Relaxed structures from a DFT study of interstitial H near the interface of SiO2 on Si(110)

They can include metastable forms and reference structures, such as a clean host or a free molecule. Learned potentials proposed many of the starting structures, and made any amorphous part.

A periodic cell (H7O73Si152, charge -1), relaxed in r2SCAN:
232
Lattice="10.8886 0 0 0 11.5491 0 -0.1241 0.8352 31.0585" pbc="T T T"
Si 1.529 4.1 0.536
Si 1.504 0.318 0.615
Si 7.934 2.159 0.624
Si 7.965 6.082 0.642
Si 2.874 6.048 0.683
Si 1.442 7.899 0.675
Si 2.729 9.87 0.708
Si 6.634 0.208 0.825
Si 2.911 2.201 0.767
Si 6.678 4.132 0.845
Si 8.079 9.927 0.808
Si 6.695 8.038 0.861
Si 9.508 2.201 2.43
Si 0.036 4.116 2.434
Si 0.019 0.299 2.494
Si 9.523 6.04 2.451
Si -0.001 7.957 2.551
Si 9.548 9.909 2.621
Si 4.08 6.042 2.697
Si 3.997 9.886 2.696
Si 5.352 0.251 2.751
Si 4.056 2.208 2.788
Si 5.408 4.119 2.779
Si 5.388 7.997 2.775
Si 1.299 0.28 4.508
Si 8.194 2.197 4.45
Si 1.297 4.13 4.473
Si 8.188 6.043 4.459
Si 1.304 7.959 4.528
Si 6.822 0.274 4.563
Si 2.643 2.205 4.621
Si 6.839 4.119 4.598
Si 2.665 6.043 4.556
Si 6.829 7.972 4.601
Si 2.638 9.893 4.582
Si 8.184 9.9 4.556
Si 9.507 2.206 6.421
Si 10.851 4.136 6.416
Si 9.495 6.056 6.431
Si 5.422 0.262 6.457
Si 10.855 0.276 6.452
Si 4.061 2.2 6.501
Si 5.436 4.123 6.492
Si 4.061 6.043 6.464
Si -0.022 7.967 6.471
Si 5.427 7.972 6.497
Si 4.048 9.894 6.478
Si 9.519 9.89 6.482
Si 6.802 0.245 8.343
Si 1.331 4.137 8.348
Si 1.345 0.262 8.372
Si 2.674 2.205 8.401
Si 8.13 2.185 8.351
Si 6.773 4.109 8.417
Si 8.121 6.041 8.359
Si 2.706 6.055 8.393
Si 1.359 7.987 8.39
Si 6.765 7.965 8.432
Si 2.735 9.906 8.441
Si 8.141 9.873 8.386
Si 5.607 0.548 10.326
H 6.604 1.923 10.335
Si 3.997 2.245 10.328
Si 9.499 2.187 10.271
Si -0.033 4.119 10.277
Si 5.403 4.131 10.329
Si 9.499 6.05 10.278
Si 4.076 6.08 10.314
Si -0.015 7.972 10.315
Si 5.391 8.033 10.349
Si 9.508 9.893 10.311
Si 4.143 10.04 10.342
Si -0.019 11.82 10.3
Si 2.651 2.198 12.241
Si 8.123 2.177 12.183
Si 1.322 4.141 12.211
Si 6.781 4.112 12.234
Si 8.134 6.043 12.206
Si 2.697 6.059 12.221
Si 2.723 9.905 12.234
Si 1.327 11.802 12.241
Si 1.346 7.989 12.257
Si 6.778 7.973 12.263
Si 8.166 9.867 12.251
Si 6.815 11.775 12.298
Si 4.07 2.175 14.121
Si 9.518 2.199 14.086
Si -0.031 4.129 14.135
Si 5.41 4.11 14.15
Si 4.08 6.065 14.131
Si 9.495 6.063 14.122
Si -0.012 7.972 14.195
Si 5.414 7.993 14.203
Si 4.024 9.895 14.216
Si 9.509 9.882 14.181
Si -0.029 11.817 14.167
Si 5.413 11.802 14.172
Si 8.213 2.198 16.026
Si 1.46 4.106 15.96
Si 2.721 6.061 16.034
Si 8.068 6.051 15.99
Si 2.769 2.159 16.065
Si 6.783 4.09 16.059
Si 8.077 9.902 16.057
Si 1.323 11.841 16.105
Si 6.784 11.854 16.077
Si 1.302 7.959 16.165
Si 6.701 7.987 16.189
Si 2.669 9.89 16.177
Si 9.495 5.934 17.811
Si 9.63 2.325 17.928
Si 0.17 4.189 17.856
Si 4.114 2.178 18.013
Si 5.455 4.104 18.014
Si 4.032 5.98 17.971
Si 10.677 7.957 18.011
Si 9.415 9.959 17.958
Si -0.049 11.818 18.039
Si 5.457 11.795 18.015
Si 5.284 7.936 18.156
Si 3.99 9.97 18.161
O 8.59 5.51 19.138
H 3.212 2.19 19.206
O 8.597 2.754 19.152
O 0.989 4.335 19.303
O 3.093 5.94 19.326
O 6.367 4.123 19.403
O 8.528 10.088 19.356
O 0.853 11.607 19.409
O 6.411 11.706 19.363
O 6.097 7.666 19.593
O 3.126 10.278 19.553
Si 7.953 4.134 19.713
Si 1.896 5.328 20.21
Si 0.276 7.919 20.293
Si 7.43 10.841 20.262
Si 1.762 10.656 20.356
O 1.032 6.562 20.8
O 1.052 9.265 20.769
H 9.843 7.94 20.95
Si 6.11 8.178 21.117
O 6.669 9.696 21.121
O 8.28 4.125 21.275
O 8.098 11.879 21.311
O 2.494 4.506 21.458
O 1.958 11.459 21.739
O 4.626 8.216 21.786
O 6.975 7.194 22.097
O 3.107 2.098 22.38
O 4.956 3.983 22.361
Si 3.359 3.689 22.519
Si 8.733 4.598 22.727
Si 7.707 0.831 22.796
O 6.613 2.013 22.791
O 9.192 6.159 22.806
Si 2.09 0.975 22.942
O 9.977 3.72 23.24
Si 8.1 7.267 23.277
O 0.716 1.688 23.425
Si 6.089 3.415 23.385
Si 4.446 8.334 23.391
O 8.416 8.861 23.443
O 9.037 1.278 23.572
O 7.377 4.373 23.61
O 7.021 11.167 23.583
O 3.199 9.27 23.766
Si 10.22 2.292 23.967
O 4.127 6.858 24.001
O 5.817 8.926 24.036
O 2.938 4.059 24.051
Si 7.229 9.708 24.196
O 2.686 11.771 24.252
H 0.364 9.205 24.615
O 0.782 10.068 24.616
O 5.344 3.271 24.828
O 7.827 6.847 24.841
Si 2.381 10.26 24.756
Si 3.895 3.797 25.341
Si 3.612 6.695 25.533
O 10.138 2.539 25.575
O 2.008 6.958 25.624
O 7.602 9.91 25.757
O 10.293 7.167 25.908
O 9.086 4.888 26.126
O 4.002 5.23 26.1
Si 8.815 6.482 26.076
O 3.254 2.677 26.295
O 2.86 10.017 26.29
H 6.708 12.253 26.283
O 4.371 7.843 26.367
Si 9.47 3.44 26.743
Si 0.812 7.029 26.71
Si 6.782 10.881 26.782
O 5.309 10.281 26.95
Si 4.074 9.276 27.063
O 8.129 2.801 27.399
O 8.141 7.045 27.428
O 1.37 1.297 27.571
O 0.883 5.739 27.65
Si 2.648 2.268 27.725
O 1.028 8.29 27.683
O 10.478 3.577 28.006
O 7.484 10.849 28.237
O 9.866 12.014 28.345
O 2.181 3.618 28.496
O 9.698 9.412 28.492
O 3.744 1.471 28.614
Si 0.801 4.455 28.607
O 3.861 8.901 28.625
O 7.377 4.954 28.693
Si 0.543 12.113 28.749
O 5.921 2.843 28.836
Si 7.446 3.356 28.765
Si 7.416 6.553 28.782
O 5.907 7.143 28.853
Si 0.371 9.169 28.853
O 1.121 10.605 28.911
Si 8.94 10.789 28.887
Si 4.761 7.995 29.632
Si 4.807 2.049 29.687
O 8.298 2.911 30.081
O 0.568 4.875 30.149
O 8.294 6.982 30.085
O 0.676 1.325 30.173
O 0.488 8.497 30.313
O 3.761 6.996 30.424
O 5.543 0.885 30.528
O 8.864 10.869 30.492
O 5.522 8.995 30.642
H 3.541 10.707 30.619
O 4.006 3.023 30.697
H 5.599 5.028 30.767

A periodic cell (H7O73Si152, charge +1), relaxed in HSE06:
232
Lattice="10.8886 0 0 0 11.5491 0 -0.1241 0.8352 31.0585" pbc="T T T"
Si 1.539 4.095 0.53
Si 1.523 0.313 0.62
Si 7.938 2.163 0.627
Si 7.969 6.083 0.641
Si 2.879 6.048 0.676
Si 1.452 7.899 0.677
Si 2.74 9.866 0.714
Si 6.637 0.216 0.841
Si 2.922 2.201 0.772
Si 8.072 9.93 0.805
Si 6.686 4.135 0.858
Si 6.697 8.035 0.86
Si 9.523 2.2 2.415
Si 0.043 4.118 2.425
Si 9.534 6.04 2.445
Si 0.027 0.297 2.489
Si 0.006 7.958 2.551
Si 9.557 9.909 2.611
Si 4.085 6.042 2.695
Si 4.009 9.882 2.697
Si 5.355 0.249 2.77
Si 4.069 2.208 2.792
Si 5.412 4.122 2.788
Si 5.394 7.993 2.777
Si 8.193 2.196 4.409
Si 8.204 6.042 4.446
Si 1.311 0.279 4.494
Si 1.305 4.13 4.458
Si 2.668 6.045 4.548
Si 1.312 7.964 4.526
Si 8.196 9.899 4.543
Si 6.834 0.268 4.571
Si 2.647 2.207 4.612
Si 6.853 4.123 4.595
Si 6.848 7.97 4.59
Si 2.649 9.895 4.576
Si 9.528 2.195 6.347
Si -0.02 0.267 6.434
Si -0.024 4.133 6.402
Si 4.077 6.046 6.443
Si 9.509 6.052 6.413
Si 5.437 0.275 6.469
Si 4.073 2.202 6.481
Si 5.445 4.122 6.481
Si -0.02 7.967 6.462
Si 5.443 7.969 6.475
Si 4.074 9.893 6.457
Si 9.519 9.893 6.475
Si 8.131 2.197 8.242
Si 1.376 0.262 8.341
Si 1.372 4.135 8.314
Si 8.141 6.056 8.338
Si 6.786 0.263 8.394
Si 2.718 2.2 8.392
Si 6.79 4.131 8.403
Si 2.73 6.058 8.368
Si 1.351 7.969 8.38
Si 6.773 7.971 8.411
Si 2.73 9.884 8.389
Si 8.141 9.889 8.381
Si 9.73 2.194 9.953
Si 5.417 0.278 10.312
Si 4.054 2.197 10.323
Si 5.418 4.116 10.318
Si 0.029 4.187 10.254
Si 4.066 6.05 10.307
Si 9.49 6.061 10.262
Si -0.011 7.971 10.311
Si 5.428 7.973 10.343
Si 4.064 9.893 10.333
Si 9.496 9.883 10.297
Si 0.032 11.758 10.281
H 8.605 2.208 11.082
Si 2.684 2.196 12.23
Si 1.341 4.129 12.209
Si 2.701 6.056 12.224
Si 8.154 6.06 12.206
Si 8.166 9.886 12.24
Si 1.342 11.812 12.239
Si 6.72 4.188 12.273
Si 1.332 7.974 12.253
Si 6.78 7.981 12.274
Si 2.703 9.892 12.264
Si 6.722 11.745 12.265
Si 7.92 2.193 12.516
Si 4.053 2.18 14.131
Si -0.022 4.144 14.125
Si 4.054 6.087 14.148
Si 9.495 6.067 14.125
Si 9.565 2.19 14.155
Si 5.365 4.13 14.19
Si -0.016 7.974 14.194
Si 5.415 7.993 14.214
Si 4.009 9.881 14.236
Si 9.492 9.879 14.178
Si -0.018 11.79 14.162
Si 5.374 11.8 14.184
Si 8.195 2.196 16.049
Si 1.454 4.107 15.961
Si 2.698 6.074 16.045
Si 8.065 6.054 15.983
Si 2.758 2.161 16.07
Si 6.778 4.097 16.06
Si 8.07 9.899 16.056
Si 1.319 11.842 16.107
Si 6.775 11.844 16.064
Si 1.276 7.964 16.175
Si 6.695 7.985 16.199
Si 2.651 9.886 16.186
Si 9.488 5.935 17.806
Si 9.633 2.328 17.943
Si 0.165 4.196 17.862
Si 4.114 2.176 18.006
Si 5.449 4.103 18.014
Si 4.025 5.979 17.976
Si 10.656 7.959 18.019
Si 9.404 9.962 17.963
Si -0.057 11.816 18.04
Si 5.448 11.791 18.007
Si 5.273 7.935 18.171
Si 3.981 9.971 18.165
O 8.586 2.759 19.136
O 8.56 5.505 19.1
H 3.206 2.187 19.189
O 0.996 4.339 19.287
O 3.09 5.926 19.319
O 8.52 10.104 19.344
O 6.416 11.704 19.328
O 6.361 4.113 19.388
O 0.86 11.606 19.384
O 3.122 10.293 19.54
O 6.077 7.67 19.594
Si 7.945 4.135 19.711
Si 1.898 5.323 20.216
Si 0.275 7.92 20.304
Si 7.42 10.85 20.26
Si 1.76 10.665 20.354
O 1.056 9.268 20.735
O 1.033 6.562 20.778
H 9.843 7.943 20.954
Si 6.105 8.181 21.127
O 6.654 9.7 21.091
O 8.296 4.138 21.256
O 8.078 11.892 21.297
O 2.489 4.503 21.457
O 1.935 11.466 21.728
O 4.627 8.216 21.792
O 6.986 7.206 22.087
O 3.076 2.096 22.359
O 4.94 3.963 22.351
Si 3.347 3.678 22.523
Si 8.723 4.601 22.723
Si 7.698 0.829 22.795
O 6.611 2.013 22.789
O 9.184 6.16 22.795
Si 2.068 0.977 22.941
O 9.952 3.711 23.237
Si 8.102 7.269 23.281
O 0.697 1.688 23.418
Si 6.077 3.412 23.378
Si 4.447 8.338 23.399
O 8.417 8.861 23.442
O 9.03 1.266 23.564
O 7.355 4.385 23.578
O 7.013 11.157 23.561
O 3.215 9.29 23.763
Si 10.203 2.286 23.966
O 4.111 6.869 24.005
O 5.829 8.912 24.029
O 2.934 4.044 24.052
Si 7.231 9.708 24.193
O 2.675 11.775 24.241
O 0.795 10.062 24.618
H 0.378 9.201 24.655
O 5.341 3.272 24.822
O 7.843 6.846 24.842
Si 2.389 10.265 24.757
Si 3.896 3.796 25.341
Si 3.609 6.697 25.538
O 10.122 2.535 25.57
O 2.008 6.957 25.645
O 7.603 9.927 25.747
O 10.298 7.154 25.931
O 9.079 4.883 26.129
O 4.004 5.23 26.089
Si 8.82 6.476 26.082
H 6.693 0.713 26.277
O 3.264 2.682 26.306
O 2.879 10.022 26.286
O 4.372 7.841 26.372
Si 9.473 3.441 26.742
Si 0.816 7.03 26.729
Si 6.785 10.891 26.775
O 5.322 10.275 26.962
Si 4.085 9.276 27.061
O 8.141 2.805 27.419
O 8.141 7.032 27.435
O 1.391 1.292 27.595
Si 2.661 2.273 27.732
O 0.897 5.755 27.685
O 1.023 8.296 27.696
O 10.491 3.586 27.994
O 7.501 10.868 28.222
O 9.885 12.016 28.368
O 2.187 3.618 28.504
O 9.701 9.418 28.52
O 3.757 1.487 28.629
Si 0.81 4.454 28.608
O 3.876 8.9 28.626
O 7.376 4.953 28.727
Si 7.461 3.358 28.779
Si 7.421 6.549 28.788
Si 0.56 12.109 28.764
O 5.944 2.836 28.871
O 5.917 7.141 28.874
Si 0.373 9.172 28.866
O 1.129 10.603 28.942
Si 8.944 10.799 28.888
Si 4.767 7.994 29.63
Si 4.815 2.056 29.702
O 8.311 2.921 30.101
O 8.297 6.977 30.097
O 0.692 1.315 30.193
O 0.577 4.854 30.159
O 0.493 8.503 30.33
O 3.768 7.001 30.433
O 8.841 10.881 30.493
O 5.53 0.894 30.568
H 3.564 10.699 30.638
O 4.018 3.031 30.717
O 5.518 8.986 30.659
H 5.591 5.03 30.796

A periodic cell (H7O73Si152, net moment 1 μB), relaxed in HSE06:
232
Lattice="10.8886 0 0 0 11.5491 0 -0.1241 0.8352 31.0585" pbc="T T T"
Si 1.546 4.1 0.533
Si 1.532 0.317 0.626
Si 7.952 2.168 0.626
Si 7.98 6.086 0.647
Si 2.888 6.052 0.681
Si 1.461 7.904 0.684
Si 2.751 9.87 0.719
Si 6.646 0.223 0.844
Si 2.931 2.206 0.776
Si 8.08 9.935 0.813
Si 6.696 4.138 0.862
Si 6.707 8.038 0.865
Si 9.535 2.206 2.408
Si 0.056 4.122 2.428
Si 9.547 6.043 2.448
Si 0.041 0.303 2.493
Si 0.017 7.963 2.557
Si 9.57 9.916 2.614
Si 4.094 6.045 2.697
Si 4.019 9.886 2.701
Si 5.366 0.254 2.772
Si 4.077 2.213 2.795
Si 5.422 4.125 2.791
Si 5.405 7.996 2.78
Si 8.213 2.199 4.404
Si 8.218 6.043 4.449
Si 1.32 0.284 4.503
Si 1.312 4.135 4.466
Si 1.323 7.969 4.532
Si 8.211 9.907 4.546
Si 6.847 0.277 4.572
Si 2.658 2.212 4.618
Si 6.867 4.123 4.594
Si 2.679 6.05 4.552
Si 6.87 7.974 4.586
Si 2.662 9.9 4.582
Si -0.011 0.275 6.442
Si 9.528 2.197 6.357
Si -0.016 4.131 6.412
Si 4.102 6.057 6.438
Si 9.52 6.054 6.419
Si 5.452 0.281 6.473
Si 4.086 2.207 6.487
Si 5.461 4.126 6.483
Si -0.012 7.972 6.467
Si 5.47 7.974 6.469
Si 4.1 9.892 6.453
Si 9.531 9.9 6.48
Si 1.397 0.252 8.339
Si 8.147 2.2 8.251
Si 1.394 4.15 8.313
Si 8.149 6.056 8.345
Si 6.793 0.273 8.404
Si 2.721 2.202 8.393
Si 6.799 4.128 8.409
Si 2.752 6.067 8.355
Si 1.367 7.973 8.38
Si 6.786 7.976 8.415
Si 2.752 9.88 8.378
Si 8.148 9.897 8.386
Si 9.8 2.203 9.874
Si 0.049 4.187 10.227
Si 4.06 2.197 10.321
Si 5.422 4.117 10.321
Si 4.07 6.049 10.306
Si 9.504 6.056 10.267
Si -0.011 7.975 10.305
Si 5.429 7.974 10.345
Si 4.066 9.893 10.336
Si 9.509 9.896 10.301
Si 0.049 11.767 10.252
Si 5.419 11.823 10.319
H 8.766 2.186 11.178
Si 2.676 2.193 12.224
Si 1.33 4.125 12.201
Si 2.695 6.049 12.222
Si 8.145 6.046 12.2
Si 1.329 7.971 12.25
Si 8.156 9.889 12.231
Si 1.329 11.812 12.231
Si 6.716 4.17 12.278
Si 6.782 7.975 12.274
Si 2.694 9.892 12.265
Si 6.71 11.748 12.277
Si 7.892 2.18 12.52
Si 4.048 2.175 14.124
Si -0.042 4.121 14.116
Si 9.487 6.055 14.118
Si 9.517 2.183 14.172
Si 5.356 4.128 14.178
Si 4.042 6.081 14.151
Si -0.031 7.966 14.186
Si 5.403 7.986 14.209
Si 3.996 9.874 14.241
Si 9.486 9.879 14.168
Si -0.038 11.8 14.154
Si 5.361 11.788 14.181
Si 1.435 4.098 15.953
Si 8.054 6.044 15.978
Si 2.678 6.067 16.042
Si 8.062 9.896 16.048
Si 2.743 2.154 16.058
Si 8.187 2.191 16.077
Si 6.767 4.088 16.052
Si 1.303 11.834 16.098
Si 6.763 11.84 16.062
Si 1.257 7.956 16.172
Si 6.689 7.979 16.191
Si 2.631 9.875 16.183
Si 9.474 5.925 17.803
Si 0.153 4.185 17.858
Si 4.1 2.169 17.993
Si 9.617 2.32 17.961
Si 5.437 4.094 17.999
Si 4.014 5.971 17.967
Si 10.638 7.952 18.014
Si 9.393 9.96 17.955
Si -0.064 11.812 18.035
Si 5.433 11.782 17.999
Si 5.266 7.928 18.158
Si 3.967 9.961 18.157
O 8.552 5.495 19.106
H 3.198 2.182 19.182
O 8.602 2.749 19.187
O 0.988 4.337 19.285
O 3.09 5.922 19.323
O 8.507 10.105 19.34
O 6.39 11.698 19.335
O 6.353 4.094 19.375
O 0.853 11.598 19.384
O 3.115 10.277 19.544
O 6.068 7.667 19.591
Si 7.931 4.129 19.713
Si 1.891 5.321 20.209
Si 0.266 7.915 20.294
Si 1.752 10.656 20.348
Si 7.406 10.848 20.252
O 1.043 9.263 20.742
O 1.027 6.56 20.777
H 9.839 7.935 20.956
Si 6.101 8.178 21.119
O 6.651 9.696 21.096
O 8.244 4.157 21.269
O 8.064 11.888 21.296
O 2.48 4.502 21.457
O 1.931 11.46 21.726
O 4.624 8.214 21.793
O 6.979 7.205 22.09
O 3.072 2.095 22.361
O 4.934 3.965 22.356
Si 3.34 3.679 22.519
Si 8.706 4.603 22.726
Si 7.689 0.828 22.79
O 6.606 2.014 22.794
O 9.178 6.157 22.805
Si 2.062 0.973 22.933
O 9.939 3.705 23.222
Si 8.096 7.272 23.28
O 0.69 1.685 23.412
Si 6.071 3.412 23.383
Si 4.447 8.337 23.397
O 8.414 8.864 23.438
O 9.023 1.261 23.563
O 7.349 4.382 23.602
O 7.003 11.159 23.563
O 3.215 9.289 23.765
Si 10.195 2.285 23.957
O 4.11 6.869 24.006
O 5.826 8.912 24.034
O 2.927 4.044 24.05
Si 7.228 9.71 24.19
O 2.666 11.775 24.239
H 0.384 9.19 24.645
O 0.794 10.054 24.626
O 5.332 3.268 24.824
O 7.84 6.856 24.845
Si 2.389 10.265 24.757
Si 3.887 3.795 25.339
Si 3.607 6.698 25.538
O 10.119 2.542 25.561
O 2.006 6.961 25.644
O 7.608 9.928 25.742
O 10.299 7.162 25.93
O 9.083 4.89 26.126
O 3.997 5.23 26.088
Si 8.82 6.483 26.082
H 6.7 0.713 26.278
O 3.257 2.681 26.304
O 2.884 10.026 26.285
O 4.37 7.84 26.374
Si 9.474 3.446 26.738
Si 0.816 7.034 26.73
Si 6.791 10.89 26.773
O 5.328 10.274 26.954
Si 4.09 9.278 27.062
O 8.142 2.81 27.412
O 8.145 7.038 27.435
O 1.392 1.294 27.597
Si 2.662 2.274 27.735
O 0.896 5.756 27.681
O 1.027 8.298 27.698
O 10.495 3.589 27.988
O 7.508 10.864 28.219
O 9.889 12.017 28.369
O 2.189 3.622 28.5
O 9.708 9.419 28.521
O 3.762 1.49 28.627
Si 0.811 4.457 28.609
O 3.885 8.907 28.626
O 7.379 4.957 28.713
Si 7.461 3.362 28.775
Si 7.424 6.553 28.789
Si 0.563 12.11 28.769
O 5.944 2.842 28.859
O 5.92 7.145 28.868
Si 0.38 9.174 28.871
O 1.135 10.604 28.938
Si 8.949 10.799 28.891
Si 4.776 8 29.634
Si 4.821 2.062 29.702
O 8.312 2.925 30.092
O 8.301 6.977 30.096
O 0.698 1.316 30.195
O 0.582 4.858 30.158
O 0.501 8.506 30.332
O 3.774 7.008 30.431
O 8.844 10.883 30.493
O 5.543 0.903 30.563
H 3.569 10.702 30.637
O 4.022 3.038 30.711
O 5.534 8.991 30.654
H 5.61 5.035 30.792

A periodic cell (H7O73Si152, net moment 1 μB), relaxed in HSE06:
232
Lattice="10.8886 0 0 0 11.5491 0 -0.1241 0.8352 31.0585" pbc="T T T"
Si 1.535 4.095 0.545
Si 1.519 0.315 0.639
Si 7.938 2.166 0.65
Si 2.877 6.048 0.691
Si 7.968 6.086 0.653
Si 1.449 7.9 0.692
Si 2.738 9.867 0.734
Si 2.919 2.202 0.789
Si 8.069 9.933 0.819
Si 6.634 0.22 0.856
Si 6.684 4.138 0.873
Si 6.694 8.037 0.872
Si 9.516 2.202 2.446
Si 0.04 4.119 2.442
Si 0.023 0.299 2.507
Si 9.53 6.042 2.46
Si 0.003 7.96 2.564
Si 9.553 9.911 2.626
Si 4.082 6.043 2.709
Si 4.007 9.885 2.715
Si 5.354 0.253 2.786
Si 4.067 2.211 2.807
Si 5.412 4.124 2.804
Si 5.392 7.995 2.789
Si 1.307 0.283 4.515
Si 8.195 2.198 4.452
Si 1.299 4.13 4.478
Si 8.199 6.042 4.464
Si 1.309 7.966 4.54
Si 6.831 0.273 4.59
Si 2.646 2.209 4.629
Si 6.848 4.122 4.613
Si 2.665 6.045 4.564
Si 6.843 7.971 4.606
Si 2.647 9.899 4.594
Si 8.192 9.902 4.56
Si 9.51 2.198 6.41
Si 10.859 4.127 6.424
Si 9.506 6.05 6.43
Si -0.024 0.277 6.455
Si 5.439 0.279 6.493
Si 4.071 2.204 6.5
Si 5.447 4.123 6.504
Si 4.073 6.045 6.461
Si 5.438 7.971 6.493
Si 10.859 7.97 6.472
Si 4.072 9.899 6.476
Si 9.516 9.9 6.492
Si 8.162 2.2 8.35
Si 1.355 4.127 8.344
Si 1.362 0.272 8.368
Si 6.789 0.279 8.418
Si 2.717 2.201 8.412
Si 6.793 4.121 8.425
Si 2.71 6.054 8.376
Si 8.138 6.052 8.356
Si 1.347 7.971 8.383
Si 6.778 7.974 8.422
Si 2.712 9.891 8.399
Si 8.139 9.898 8.398
Si 9.57 2.2 10.239
Si 4.072 2.198 10.335
Si 0 4.144 10.269
Si 5.42 4.136 10.338
Si 4.057 6.054 10.304
Si 9.506 6.055 10.272
Si -0.013 7.974 10.312
Si 5.418 7.975 10.344
Si 4.054 9.892 10.333
Si 9.514 9.895 10.305
Si 0.003 11.807 10.293
Si 5.418 11.809 10.335
H 7.139 2.181 10.694
Si 8.051 2.196 12.072
Si 2.681 2.197 12.227
Si 1.341 4.136 12.201
Si 2.701 6.058 12.223
Si 8.153 6.069 12.202
Si 8.166 9.88 12.234
Si 1.34 11.809 12.23
Si 6.766 4.175 12.26
Si 1.335 7.975 12.252
Si 6.781 7.983 12.27
Si 2.701 9.892 12.264
Si 6.766 11.76 12.256
Si 4.068 2.182 14.117
Si 9.506 2.19 14.054
Si -0.037 4.122 14.104
Si 4.074 6.078 14.133
Si 9.501 6.064 14.115
Si -0.033 11.815 14.14
Si 5.395 4.123 14.164
Si -0.017 7.974 14.188
Si 5.417 7.995 14.207
Si 4.027 9.894 14.221
Si 9.5 9.884 14.168
Si 5.403 11.81 14.162
Si 1.451 4.102 15.937
Si 8.201 2.199 15.991
Si 6.784 4.094 16.048
Si 2.703 6.066 16.024
Si 8.067 6.053 15.972
Si 8.073 9.903 16.044
Si 2.765 2.163 16.052
Si 1.314 11.852 16.082
Si 6.781 11.851 16.055
Si 1.29 7.965 16.157
Si 6.7 7.987 16.189
Si 2.654 9.896 16.164
Si 0.168 4.195 17.838
Si 9.492 5.936 17.79
Si 9.63 2.331 17.893
Si 9.409 9.966 17.946
Si 4.117 2.179 17.993
Si 5.457 4.103 17.999
Si 4.027 5.973 17.957
Si 10.662 7.961 17.996
Si -0.055 11.823 18.017
Si 5.452 11.794 17.994
Si 3.976 9.978 18.147
Si 5.268 7.937 18.152
O 8.58 2.758 19.092
O 8.577 5.506 19.099
H 3.215 2.191 19.181
O 0.99 4.338 19.275
O 3.099 5.912 19.311
O 8.529 10.108 19.337
O 6.408 11.696 19.329
O 6.366 4.122 19.382
O 0.852 11.618 19.375
O 3.118 10.302 19.529
O 6.064 7.671 19.588
Si 7.952 4.13 19.686
Si 1.895 5.322 20.196
Si 7.423 10.846 20.247
Si 0.276 7.921 20.276
Si 1.752 10.67 20.335
O 1.05 9.272 20.721
O 1.039 6.568 20.76
H 9.849 7.939 20.938
Si 6.102 8.181 21.116
O 6.667 9.693 21.089
O 8.31 4.111 21.235
O 8.075 11.888 21.294
O 2.472 4.505 21.452
O 1.923 11.462 21.721
O 4.626 8.224 21.791
O 6.974 7.201 22.086
O 4.924 3.956 22.34
O 3.057 2.095 22.356
Si 3.33 3.677 22.512
Si 8.717 4.591 22.701
Si 7.687 0.823 22.787
O 6.593 2.002 22.784
O 9.174 6.15 22.78
Si 2.052 0.971 22.932
O 9.942 3.708 23.242
Si 8.095 7.258 23.273
O 0.68 1.677 23.42
Si 6.064 3.406 23.362
Si 4.446 8.338 23.396
O 8.414 8.85 23.439
O 9.011 1.268 23.568
O 7.343 4.379 23.551
O 7.008 11.149 23.557
O 3.216 9.292 23.765
Si 10.189 2.283 23.968
O 2.925 4.043 24.046
O 4.102 6.87 24.002
O 5.827 8.906 24.036
Si 7.231 9.701 24.189
O 2.664 11.776 24.236
H 0.388 9.187 24.638
O 0.795 10.053 24.629
O 5.335 3.275 24.811
O 7.843 6.834 24.837
Si 2.39 10.266 24.758
Si 3.889 3.795 25.332
Si 3.601 6.697 25.534
O 10.111 2.531 25.574
O 1.999 6.956 25.646
O 7.609 9.924 25.741
O 10.291 7.149 25.936
O 9.07 4.878 26.137
O 3.995 5.228 26.082
Si 8.812 6.471 26.085
H 6.691 0.706 26.271
O 3.262 2.68 26.301
O 2.887 10.029 26.286
O 4.364 7.837 26.371
Si 0.81 7.031 26.734
Si 9.469 3.437 26.751
Si 6.791 10.885 26.772
O 5.332 10.262 26.962
Si 4.087 9.273 27.064
O 8.142 2.801 27.437
O 8.13 7.031 27.434
O 1.394 1.295 27.603
Si 2.666 2.276 27.734
O 0.894 5.758 27.692
O 1.019 8.299 27.696
O 10.496 3.586 27.995
O 7.509 10.87 28.217
O 9.89 12.018 28.377
O 2.192 3.625 28.498
O 9.704 9.421 28.529
O 3.766 1.493 28.627
Si 0.812 4.456 28.615
O 3.877 8.898 28.627
O 7.383 4.954 28.73
Si 7.464 3.359 28.798
Si 7.417 6.55 28.795
Si 0.565 12.11 28.775
O 5.945 2.844 28.886
O 5.91 7.136 28.876
Si 0.377 9.174 28.873
O 1.134 10.603 28.941
Si 8.947 10.802 28.897
Si 4.765 7.993 29.639
Si 4.814 2.061 29.714
O 8.313 2.926 30.12
O 8.291 6.983 30.102
O 0.698 1.315 30.202
O 0.581 4.852 30.165
O 0.5 8.504 30.334
O 3.761 7.005 30.439
O 8.832 10.884 30.499
O 5.529 0.899 30.577
O 4.006 3.032 30.72
O 5.522 8.986 30.66
H 3.556 10.703 30.651
H 5.596 5.028 30.805
